Relaxed structures: P42/ncm AuBr(001) on P63/mmc MoTe2(0001)

3 cells of AuBr(001) on 5 of MoTe2(0001), with [110] along [1-100]; the film is strained by +3.8% and −0.1% in the plane and −1.6% along its normal. The learned potential PET-MAD placed the film on the substrate, for up to three pairs of terminations. DFT then relaxed up to 6 Å on each side of the interface, with the rest of the substrate held and the rest of the film rigid, and the same atoms of each slab alone.

The interface (18 Au, 18 Br, 20 Mo and 40 Te atoms), relaxed in r2SCAN+rVV10:
96
Lattice="0 6.1415 0 -8.8645 -3.0708 0 0 0 57.6" pbc="T T F"
Te -7.097 -2.047 6.553
Te -5.324 1.024 6.553
Te -1.778 1.024 6.553
Te -3.551 4.094 6.553
Te -0.005 4.094 6.553
Mo -5.326 -1.023 8.342
Mo -7.099 2.048 8.342
Mo -3.553 2.048 8.342
Mo -0.007 2.048 8.342
Mo -1.78 5.119 8.342
Te -7.098 -2.047 10.136
Te -5.325 1.024 10.136
Te -1.779 1.024 10.136
Te -3.552 4.094 10.136
Te -0.006 4.094 10.136
Te -5.319 -1.024 13.614
Te -7.092 2.047 13.614
Te -3.546 2.047 13.614
Te 0 2.047 13.614
Te -1.773 5.118 13.614
Mo -7.092 -2.047 15.409
Mo -5.319 1.024 15.409
Mo -1.773 1.024 15.409
Mo -3.546 4.094 15.409
Mo 0 4.094 15.409
Te -5.319 -1.024 17.205
Te -7.092 2.047 17.205
Te -3.546 2.047 17.205
Te 0 2.047 17.205
Te -1.773 5.118 17.205
Te -7.092 -2.047 20.734
Te -5.319 1.024 20.734
Te -1.773 1.024 20.734
Te -3.546 4.094 20.734
Te 0 4.094 20.734
Mo -5.319 -1.024 22.529
Mo -7.092 2.047 22.529
Mo -3.546 2.047 22.529
Mo 0 2.047 22.529
Mo -1.773 5.118 22.529
Te -7.092 -2.047 24.324
Te -5.319 1.024 24.324
Te -1.773 1.024 24.324
Te -3.546 4.094 24.324
Te 0 4.094 24.324
Te -5.327 -1.024 27.804
Te -7.095 2.047 27.802
Te -3.555 2.051 27.801
Te -0.005 2.052 27.799
Te -1.78 5.124 27.801
Mo -7.103 -2.048 29.596
Mo -5.324 1.023 29.597
Mo -1.781 1.034 29.59
Mo -3.552 4.097 29.594
Mo -0.006 4.1 29.592
Te -5.328 -1.033 31.383
Te -7.096 2.041 31.386
Te -3.552 2.05 31.386
Te -0.011 2.057 31.383
Te -1.777 5.133 31.378
Br -7.956 -2.55 34.774
Br -5.001 0.548 34.775
Br -2.044 3.559 34.769
Au -6.472 0.526 36.756
Au -3.529 0.522 36.757
Au -0.561 0.512 36.757
Au -6.484 3.594 36.756
Au -3.515 3.583 36.754
Au -0.576 3.578 36.755
Br -7.956 0.513 38.723
Br -2.046 0.502 38.724
Br -4.998 3.597 38.721
Br -7.962 -2.556 40.947
Br -5.008 0.515 40.947
Br -2.053 3.586 40.947
Au -7.962 -1.017 42.878
Au -5.007 -1.017 42.88
Au -7.961 2.054 42.88
Au -5.007 2.053 42.878
Au -2.052 2.054 42.88
Au -2.052 5.124 42.878
Br -7.967 0.517 44.811
Br -2.057 0.517 44.811
Br -5.012 3.587 44.811
Br -7.961 -2.553 47.068
Br -5.006 0.517 47.068
Br -2.051 3.588 47.068
Au -6.487 0.521 49.041
Au -3.529 0.517 49.045
Au -0.577 0.521 49.041
Au -6.484 3.588 49.045
Au -3.532 3.592 49.041
Au -0.574 3.588 49.045
Br -7.961 0.523 51.028
Br -2.052 0.523 51.028
Br -5.006 3.593 51.028

The strained slab of P42/ncm AuBr(001) alone (18 Au and 18 Br atoms), relaxed in r2SCAN+rVV10:
36
Lattice="0 6.1415 0 -8.8645 -3.0708 0 0 0 30.24" pbc="T T F"
Br -7.964 -2.548 6.972
Br -5.009 0.523 6.973
Br -2.055 3.592 6.972
Au -6.486 0.513 8.955
Au -3.534 0.518 8.958
Au -0.576 0.514 8.955
Au -6.489 3.589 8.958
Au -3.531 3.584 8.955
Au -0.58 3.589 8.958
Br -7.963 0.512 10.932
Br -2.053 0.512 10.932
Br -5.008 3.584 10.931
Br -7.969 -2.56 13.187
Br -5.014 0.511 13.187
Br -2.059 3.582 13.187
Au -7.968 -1.021 15.118
Au -5.013 -1.02 15.12
Au -5.013 2.05 15.118
Au -7.968 2.05 15.12
Au -2.058 2.05 15.12
Au -2.059 5.12 15.118
Br -7.973 0.513 17.051
Br -2.063 0.513 17.051
Br -5.018 3.584 17.051
Br -7.967 -2.557 19.308
Br -5.012 0.514 19.308
Br -2.058 3.584 19.308
Au -6.493 0.518 21.282
Au -3.535 0.513 21.285
Au -0.584 0.518 21.282
Au -6.49 3.584 21.285
Au -3.538 3.588 21.282
Au -0.58 3.584 21.285
Br -7.968 0.519 23.268
Br -2.058 0.519 23.268
Br -5.013 3.589 23.268
